Relaxed structures: Fm-3m BaF2(111) on P63mc PbI2(0001) [4H polytype]

1 cell of BaF2(111) on 1 of PbI2(0001), with [1-10] along [11-20]; the film is strained by +5.0% and +5.0% in the plane and −4.0% along its normal. The learned potential PET-MAD placed the film on the substrate, for up to three pairs of terminations. DFT then relaxed up to 6 Å on each side of the interface, with the rest of the substrate held and the rest of the film rigid, and the same atoms of each slab alone.

The interface (6 Ba, 12 F, 8 I and 4 Pb atoms), relaxed in r2SCAN+rVV10:
30
Lattice="4.5697 0 0 -2.2849 3.9575 0 0 0 60.48" pbc="T T F"
I -0.002 2.634 7.33
Pb 2.284 1.314 9.215
I 2.281 3.953 11.092
I 2.285 1.319 14.421
Pb 0 2.638 16.303
I 0 0 18.184
I 0 2.638 21.482
Pb 2.285 1.319 23.364
I 0 0 25.245
I 2.29 1.31 28.567
Pb 0.007 2.628 30.448
I -2.277 3.947 32.314
F 0.025 2.622 34.762
Ba 2.309 1.302 35.429
F -2.258 3.942 36.224
F 2.312 1.303 38.011
Ba -2.26 3.939 38.819
F 0.027 2.622 39.612
F -2.258 3.941 41.442
Ba 0.027 2.622 42.233
F 2.312 1.302 43.026
F 0.027 2.622 44.856
Ba 2.312 1.303 45.647
F -2.258 3.941 46.439
F 2.311 1.303 48.269
Ba -2.267 3.94 49.07
F 0.028 2.624 49.876
F -2.26 3.937 51.667
Ba 0.022 2.616 52.459
F 2.312 1.301 53.129

The strained slab of Fm-3m BaF2(111) alone (6 Ba and 12 F atoms), relaxed in r2SCAN+rVV10:
18
Lattice="4.5697 0 0 -2.2849 3.9575 0 0 0 32" pbc="T T F"
F 0.028 2.616 6.812
Ba 2.31 1.298 7.481
F -2.257 3.935 8.274
F 2.312 1.301 10.065
Ba -2.259 3.939 10.871
F 0.029 2.62 11.672
F -2.257 3.939 13.502
Ba 0.029 2.62 14.293
F 2.314 1.301 15.085
F 0.028 2.62 16.915
Ba 2.314 1.301 17.707
F -2.256 3.939 18.499
F 2.313 1.301 20.329
Ba -2.265 3.939 21.13
F 0.029 2.623 21.936
F -2.258 3.936 23.727
Ba 0.023 2.614 24.519
F 2.313 1.3 25.188
